Relaxed structures from a DFT study of interstitial H next to interstitial O in SiGe (F-43m)

They can include metastable forms and reference structures, such as a clean host or a free molecule. Learned potentials proposed many of the starting structures, and made any amorphous part.

A periodic cell (Ge256HOSi256, charge -1), relaxed in r2SCAN:
514
Lattice="0 0 22.1867 -22.1867 0 0 0 -22.1867 0" pbc="T T T"
Ge -19.417 -22.182 -0.002
Ge -16.64 -19.411 0.001
Ge -11.093 -19.415 0.001
Ge -5.548 -19.411 -0.001
Ge 0 -19.408 0
Ge -8.307 -16.653 0.001
Ge -19.41 -16.633 0.002
Ge -13.865 -16.638 0.006
Ge -2.77 -16.637 0
Ge -22.18 -13.863 0
Ge -16.641 -13.856 0.019
Ge -11.064 -13.897 0.011
Ge -5.545 -13.867 0.002
Ge -13.778 -11.189 0.005
Ge -19.382 -11.084 0.011
Ge -8.322 -11.096 0.005
Ge -2.771 -11.092 0
Ge -11.11 -8.33 0.01
Ge -5.549 -8.32 0.001
Ge -13.865 -5.56 0.025
Ge -8.324 -5.55 0
Ge -2.778 -5.543 -0.002
Ge -11.096 -2.779 0.001
Ge -5.55 -2.772 -0.001
Ge -13.869 -0.002 0
Ge -8.321 -0.001 0
H -14.473 -8.528 0.205
O -16.552 -9.277 0.957
Si -14.975 -9.599 1.277
Si -20.801 -20.796 1.386
Si -15.254 -20.8 1.387
Si -9.706 -20.802 1.388
Si -4.165 -20.788 1.388
Si -18.024 -18.022 1.389
Si -12.477 -18.028 1.389
Si -6.927 -18.032 1.39
Si -1.381 -18.019 1.388
Si -15.246 -15.251 1.395
Si -9.685 -15.277 1.392
Si -4.156 -15.251 1.388
Si -20.784 -15.238 1.392
Si -12.443 -12.547 1.416
Si -6.933 -12.482 1.389
Si -1.379 -12.475 1.386
Si -17.944 -12.422 1.436
Si -20.788 -9.697 1.377
Si -9.714 -9.713 1.392
Si -4.159 -9.706 1.386
Si -12.466 -6.932 1.425
Si -6.937 -6.936 1.388
Si -1.388 -6.93 1.383
Si -18.186 -6.784 1.362
Si -15.257 -4.155 1.381
Si -9.695 -4.151 1.39
Si -4.164 -4.159 1.386
Si -20.872 -4.093 1.385
Si -18.031 -1.385 1.383
Si -12.481 -1.389 1.386
Si -6.929 -1.381 1.388
Si -1.416 -1.358 1.387
Ge -16.643 -5.556 2.748
Ge -5.541 -22.184 2.774
Ge -0.002 -22.182 2.773
Ge -19.412 -19.411 2.773
Ge -13.866 -19.414 2.775
Ge -8.314 -19.42 2.775
Ge -2.769 -19.408 2.773
Ge -11.081 -16.654 2.781
Ge -22.176 -16.631 2.771
Ge -16.636 -16.637 2.778
Ge -5.541 -16.641 2.775
Ge -13.856 -13.896 2.81
Ge -8.313 -13.874 2.779
Ge -2.767 -13.863 2.772
Ge -19.381 -13.835 2.755
Ge -22.173 -11.087 2.768
Ge -16.431 -11.101 2.782
Ge -11.087 -11.108 2.788
Ge -5.545 -11.094 2.775
Ge -19.382 -8.331 2.764
Ge -8.322 -8.325 2.776
Ge -2.771 -8.319 2.772
Ge -11.072 -5.536 2.773
Ge -5.548 -5.548 2.773
Ge 0.001 -5.549 2.774
Ge -19.419 -2.77 2.77
Ge -13.868 -2.775 2.773
Ge -8.312 -2.766 2.774
Ge -2.775 -2.773 2.773
Ge -16.641 -0.001 2.772
Ge -11.094 -0.002 2.773
Ge -13.778 -8.326 2.869
Si -17.945 -9.755 4.103
Si -20.784 -6.95 4.149
Si -18.024 -4.169 4.149
Si -18.027 -20.8 4.16
Si -12.48 -20.802 4.161
Si -6.929 -20.804 4.163
Si -1.386 -20.797 4.161
Si -20.798 -18.024 4.16
Si -15.252 -18.028 4.163
Si -9.698 -18.038 4.165
Si -4.155 -18.025 4.162
Si -12.466 -15.279 4.176
Si -6.927 -15.258 4.164
Si -18.022 -15.245 4.161
Si -1.379 -15.249 4.159
Si -20.781 -12.473 4.153
Si -15.246 -12.548 4.227
Si -9.699 -12.489 4.169
Si -4.156 -12.48 4.16
Si -12.443 -9.737 4.226
Si -6.933 -9.71 4.162
Si -1.38 -9.706 4.155
Si -15.254 -6.951 4.155
Si -9.703 -6.937 4.167
Si -4.16 -6.934 4.159
Si -12.477 -4.163 4.157
Si -6.933 -4.16 4.161
Si -1.387 -4.164 4.159
Si -20.801 -1.384 4.16
Si -15.254 -1.388 4.159
Si -9.706 -1.388 4.161
Si -4.16 -1.388 4.161
Ge -16.639 -19.415 5.548
Ge -5.542 -19.414 5.547
Ge 0.002 -19.41 5.546
Ge -19.409 -16.636 5.543
Ge -2.767 -16.636 5.545
Ge -22.174 -13.858 5.539
Ge -5.54 -13.868 5.549
Ge -19.381 -11.075 5.516
Ge -2.767 -11.092 5.544
Ge -22.18 -8.32 5.544
Ge -16.641 -8.338 5.537
Ge -5.545 -8.321 5.547
Ge -19.41 -5.554 5.54
Ge -13.875 -5.549 5.536
Ge -2.774 -5.547 5.547
Ge -16.643 -2.777 5.541
Ge -11.095 -2.775 5.546
Ge -5.546 -2.774 5.548
Ge 0.001 -2.775 5.545
Ge -19.414 0.002 5.547
Ge -13.867 -0.002 5.547
Ge -8.318 -0.002 5.548
Ge -2.772 0 5.546
Ge -11.09 -19.421 5.551
Ge -13.861 -16.655 5.562
Ge -8.315 -16.645 5.55
Ge -16.629 -13.913 5.594
Ge -11.087 -13.876 5.557
Ge -13.856 -11.13 5.576
Ge -8.313 -11.099 5.554
Ge -11.064 -8.331 5.577
Ge -8.317 -5.549 5.55
Si -20.8 -20.798 6.933
Si -15.253 -20.802 6.935
Si -9.704 -20.805 6.937
Si -4.158 -20.801 6.934
Si -18.025 -18.026 6.934
Si -12.476 -18.039 6.943
Si -6.929 -18.03 6.936
Si -1.384 -18.025 6.933
Si -20.796 -15.25 6.93
Si -9.7 -15.26 6.94
Si -4.154 -15.254 6.934
Si -18.023 -12.481 6.925
Si -6.927 -12.484 6.937
Si -1.379 -12.479 6.929
Si -20.785 -9.712 6.918
Si -15.247 -9.715 6.93
Si -4.156 -9.708 6.931
Si -18.019 -6.943 6.924
Si -12.483 -6.938 6.928
Si -6.93 -6.935 6.936
Si -1.383 -6.935 6.929
Si -20.796 -4.164 6.927
Si -15.252 -4.161 6.929
Si -9.708 -4.162 6.933
Si -4.16 -4.16 6.933
Si -18.027 -1.389 6.93
Si -12.48 -1.388 6.934
Si -6.933 -1.389 6.935
Si -1.385 -1.387 6.931
Si -15.248 -15.289 6.968
Si -12.466 -12.496 6.958
Si -9.685 -9.712 6.956
Ge -19.413 -19.412 8.318
Ge -13.865 -19.422 8.328
Ge -8.318 -19.416 8.322
Ge -2.771 -19.412 8.319
Ge -16.638 -16.663 8.344
Ge -22.183 -16.637 8.317
Ge -11.09 -16.646 8.326
Ge -5.542 -16.641 8.321
Ge -19.409 -13.862 8.317
Ge -13.861 -13.881 8.335
Ge -8.315 -13.87 8.325
Ge -2.767 -13.865 8.317
Ge -22.177 -11.091 8.312
Ge -16.637 -11.097 8.318
Ge -11.081 -11.1 8.334
Ge -5.541 -11.094 8.321
Ge -19.41 -8.321 8.314
Ge -13.865 -8.326 8.318
Ge -8.308 -8.321 8.333
Ge -2.771 -8.32 8.318
Ge -16.639 -5.551 8.314
Ge -11.098 -5.549 8.316
Ge -5.545 -5.546 8.321
Ge 0.002 -5.547 8.316
Ge -19.413 -2.776 8.316
Ge -13.868 -2.774 8.319
Ge -8.321 -2.776 8.32
Ge -2.773 -2.772 8.318
Ge -16.641 -0.002 8.319
Ge -11.093 -0.004 8.323
Ge -5.546 -0.001 8.32
Ge 0 0.001 8.318
Si -18.027 -20.8 9.705
Si -12.479 -20.807 9.712
Si -6.932 -20.802 9.708
Si -1.386 -20.8 9.705
Si -20.799 -18.025 9.705
Si -15.252 -18.043 9.723
Si -9.704 -18.031 9.711
Si -4.158 -18.028 9.707
Si -18.026 -15.254 9.706
Si -12.476 -15.263 9.719
Si -6.929 -15.256 9.71
Si -1.384 -15.253 9.705
Si -20.798 -12.481 9.704
Si -15.252 -12.484 9.708
Si -9.698 -12.485 9.717
Si -4.155 -12.482 9.705
Si -18.025 -9.709 9.702
Si -12.477 -9.709 9.708
Si -6.927 -9.71 9.712
Si -1.381 -9.708 9.7
Si -20.798 -6.935 9.701
Si -15.252 -6.936 9.703
Si -9.709 -6.935 9.705
Si -4.159 -6.934 9.704
Si -18.025 -4.163 9.701
Si -12.482 -4.162 9.705
Si -6.935 -4.162 9.707
Si -1.386 -4.16 9.702
Si -20.8 -1.387 9.702
Si -15.254 -1.388 9.706
Si -9.707 -1.39 9.708
Si -4.16 -1.387 9.705
Ge -16.641 -19.422 11.103
Ge -11.093 -19.417 11.097
Ge -5.546 -19.413 11.094
Ge 0.001 -19.411 11.091
Ge -19.413 -16.638 11.092
Ge -13.865 -16.648 11.102
Ge -8.317 -16.642 11.096
Ge -2.771 -16.639 11.093
Ge -16.639 -13.868 11.095
Ge -11.09 -13.871 11.101
Ge -5.542 -13.867 11.094
Ge 0.001 -13.866 11.091
Ge -19.412 -11.093 11.091
Ge -13.866 -11.095 11.094
Ge -8.314 -11.095 11.1
Ge -2.769 -11.093 11.088
Ge -16.64 -8.321 11.091
Ge -11.093 -8.321 11.095
Ge -5.548 -8.319 11.091
Ge 0 -8.319 11.089
Ge -19.413 -5.546 11.089
Ge -13.868 -5.548 11.092
Ge -8.324 -5.546 11.092
Ge -2.774 -5.544 11.089
Ge -16.641 -2.774 11.091
Ge -11.096 -2.776 11.094
Ge -5.549 -2.773 11.092
Ge -0.002 -2.771 11.088
Ge -19.415 0.002 11.089
Ge -13.868 -0.004 11.097
Ge -8.321 -0.001 11.094
Ge -2.774 0.002 11.091
Si -20.8 -20.797 12.477
Si -15.254 -20.805 12.484
Si -9.707 -20.803 12.483
Si -4.161 -20.8 12.48
Si -18.027 -18.025 12.48
Si -12.479 -18.032 12.486
Si -6.932 -18.028 12.482
Si -1.386 -18.025 12.479
Si -20.8 -15.253 12.478
Si -15.253 -15.255 12.482
Si -9.704 -15.257 12.485
Si -4.158 -15.254 12.481
Si -18.027 -12.48 12.48
Si -12.48 -12.481 12.482
Si -6.929 -12.483 12.484
Si -1.386 -12.481 12.477
Si -20.801 -9.706 12.476
Si -15.254 -9.707 12.48
Si -9.706 -9.708 12.481
Si -4.165 -9.708 12.467
Si -18.028 -6.933 12.477
Si -12.482 -6.934 12.481
Si -6.938 -6.934 12.477
Si -1.39 -6.932 12.473
Si -20.802 -4.157 12.472
Si -15.255 -4.161 12.478
Si -9.711 -4.162 12.481
Si -4.163 -4.16 12.477
Si -18.028 -1.383 12.475
Si -12.482 -1.391 12.482
Si -6.935 -1.388 12.48
Si -1.388 -1.385 12.476
Ge -2.791 -8.316 13.848
Ge -0.003 -22.182 13.863
Ge -19.415 -19.409 13.865
Ge -13.868 -19.417 13.871
Ge -8.321 -19.414 13.868
Ge -2.774 -19.411 13.865
Ge -16.641 -16.639 13.869
Ge -11.092 -16.642 13.871
Ge -5.546 -16.639 13.868
Ge 0.001 -16.637 13.867
Ge -19.414 -13.866 13.865
Ge -13.867 -13.867 13.869
Ge -8.318 -13.868 13.869
Ge -2.772 -13.866 13.867
Ge -16.641 -11.092 13.868
Ge -11.093 -11.093 13.869
Ge -5.541 -11.094 13.864
Ge -0.003 -11.092 13.862
Ge -19.417 -8.318 13.863
Ge -13.869 -8.319 13.868
Ge -8.321 -8.32 13.868
Ge -16.643 -5.545 13.865
Ge -11.096 -5.548 13.869
Ge -5.555 -5.544 13.862
Ge -0.005 -5.541 13.857
Ge -19.418 -2.766 13.858
Ge -13.869 -2.776 13.869
Ge -8.325 -2.773 13.866
Ge -2.777 -2.77 13.862
Ge -16.642 0.001 13.866
Ge -11.096 -0.002 13.869
Ge -5.549 0.001 13.866
Si -6.929 -9.708 15.247
Si -1.416 -9.707 15.224
Si -20.808 -6.928 15.242
Si -4.17 -6.932 15.245
Si -18.032 -4.15 15.243
Si -1.391 -4.156 15.247
Si -20.803 -1.381 15.248
Si -15.256 -1.383 15.25
Si -18.027 -20.795 15.25
Si -12.482 -20.803 15.257
Si -6.935 -20.801 15.254
Si -1.388 -20.796 15.251
Si -20.8 -18.022 15.254
Si -15.254 -18.027 15.254
Si -9.707 -18.029 15.257
Si -4.16 -18.026 15.254
Si -12.48 -15.254 15.255
Si -6.933 -15.255 15.256
Si -1.385 -15.251 15.254
Si -18.027 -15.25 15.255
Si -20.801 -12.48 15.25
Si -15.254 -12.479 15.255
Si -9.706 -12.481 15.254
Si -4.16 -12.481 15.254
Si -18.031 -9.703 15.251
Si -12.481 -9.707 15.255
Si -15.257 -6.931 15.254
Si -9.711 -6.936 15.256
Si -12.485 -4.164 15.258
Si -6.941 -4.16 15.252
Si -9.711 -1.389 15.256
Si -4.164 -1.385 15.251
Ge -19.418 -22.177 16.634
Ge -2.777 -22.182 16.637
Ge -16.641 -19.411 16.641
Ge -11.096 -19.414 16.642
Ge -5.549 -19.412 16.64
Ge -0.002 -19.408 16.638
Ge -19.413 -16.636 16.643
Ge -13.868 -16.639 16.641
Ge -8.321 -16.64 16.642
Ge -2.773 -16.638 16.64
Ge -16.643 -13.861 16.644
Ge -11.094 -13.866 16.642
Ge -5.546 -13.868 16.641
Ge 0.001 -13.864 16.642
Ge -19.419 -11.09 16.637
Ge -13.867 -11.093 16.642
Ge -8.312 -11.094 16.633
Ge -2.775 -11.093 16.64
Ge -16.648 -8.314 16.639
Ge -11.096 -8.321 16.645
Ge -5.55 -8.319 16.639
Ge -0.049 -8.31 16.593
Ge -19.42 -5.534 16.626
Ge -13.873 -5.548 16.647
Ge -8.325 -5.547 16.643
Ge -2.788 -5.538 16.628
Ge -16.646 -2.763 16.63
Ge -11.097 -2.777 16.644
Ge -5.555 -2.769 16.636
Ge -0.006 -2.766 16.633
Ge -13.869 -0.002 16.643
Ge -8.325 0 16.64
Si -20.802 -20.792 18.024
Si -15.254 -20.799 18.027
Si -9.711 -20.801 18.028
Si -4.163 -20.797 18.026
Si -18.024 -18.022 18.03
Si -12.481 -18.026 18.028
Si -6.935 -18.027 18.028
Si -1.386 -18.022 18.027
Si -15.252 -15.25 18.027
Si -9.708 -15.253 18.029
Si -4.16 -15.254 18.027
Si -20.796 -15.247 18.031
Si -18.025 -12.469 18.036
Si -12.477 -12.477 18.03
Si -6.933 -12.482 18.027
Si -1.387 -12.479 18.03
Si -20.872 -9.705 17.959
Si -15.256 -9.701 18.021
Si -9.695 -9.71 18.017
Si -4.164 -9.706 18.025
Si -18.035 -6.912 18.013
Si -12.492 -6.943 18.037
Si -6.937 -6.934 18.029
Si -1.408 -6.926 18.011
Si -20.808 -4.151 18.018
Si -9.715 -4.166 18.032
Si -4.171 -4.154 18.021
Si -15.269 -4.15 18.016
Si -18.032 -1.376 18.017
Si -12.485 -1.391 18.031
Si -6.941 -1.386 18.026
Si -1.391 -1.38 18.023
Ge -19.527 -8.286 19.3
Ge -16.642 -22.184 19.412
Ge -5.555 -22.182 19.411
Ge -0.005 -22.177 19.408
Ge -19.413 -19.409 19.414
Ge -13.868 -19.412 19.415
Ge -8.324 -19.412 19.413
Ge -2.774 -19.408 19.411
Ge -22.184 -16.636 19.414
Ge -16.639 -16.633 19.418
Ge -11.097 -16.636 19.416
Ge -5.545 -16.641 19.413
Ge -19.409 -13.86 19.421
Ge -13.875 -13.856 19.415
Ge -8.317 -13.87 19.416
Ge -2.774 -13.867 19.414
Ge -16.643 -11.068 19.422
Ge -11.072 -11.093 19.403
Ge -5.548 -11.093 19.415
Ge 0.002 -11.093 19.416
Ge -13.866 -8.344 19.427
Ge -8.324 -8.32 19.417
Ge -2.778 -8.318 19.41
Ge -11.102 -5.554 19.421
Ge -16.622 -5.547 19.414
Ge -5.549 -5.545 19.412
Ge -0.031 -5.527 19.394
Ge -19.421 -2.759 19.401
Ge -13.873 -2.78 19.415
Ge -8.325 -2.776 19.414
Ge -2.788 -2.761 19.406
Ge -11.096 -0.002 19.415
Si -18.186 -9.683 20.65
Si -18.027 -20.797 20.8
Si -12.482 -20.801 20.801
Si -6.938 -20.797 20.801
Si -1.39 -20.793 20.799
Si -20.797 -18.021 20.802
Si -15.252 -18.023 20.803
Si -9.709 -18.026 20.801
Si -4.159 -18.024 20.801
Si -6.93 -15.257 20.801
Si -18.019 -15.243 20.81
Si -12.482 -15.248 20.804
Si -1.383 -15.249 20.802
Si -20.784 -12.469 20.817
Si -15.254 -12.475 20.817
Si -9.703 -12.487 20.803
Si -4.16 -12.479 20.801
Si -12.466 -9.745 20.799
Si -6.937 -9.709 20.802
Si -1.388 -9.703 20.796
Si -15.241 -6.96 20.827
Si -20.84 -6.909 20.776
Si -9.718 -6.944 20.81
Si -4.164 -6.932 20.799
Si -12.492 -4.171 20.81
Si -6.937 -4.162 20.8
Si -18.035 -4.146 20.778
Si -1.408 -4.144 20.792
Si -20.808 -1.375 20.794
Si -15.257 -1.387 20.798
Si -9.711 -1.39 20.802
Si -4.17 -1.379 20.798
Ge -17.047 -8.048 21.914
Ge -2.791 -22.167 22.183
Ge -0.001 -8.315 22.182
Ge -19.527 -5.433 22.153
Ge -16.648 -2.772 22.181
Ge -0.048 -2.726 22.177
